Relaxed crystal structures

SrAg6O4 (Pnna), relaxed in r2SCAN:
{"group": "Pnna", "cell": {"a": 6.497, "b": 12.459, "c": 8.937}, "sites": [["Ag", "4a", 0, 0, 0], ["Ag", "4d", 0.0933, 0.25, 0.25], ["Ag", "8e", 0.076, 0.739, 0.4604], ["Ag", "8e", 0.2076, 0.1212, 0.7355], ["Sr", "4c", 0.25, 0, 0.382], ["O", "8e", 0.0457, 0.6199, 0.917], ["O", "8e", 0.0923, 0.6033, 0.3268]]}
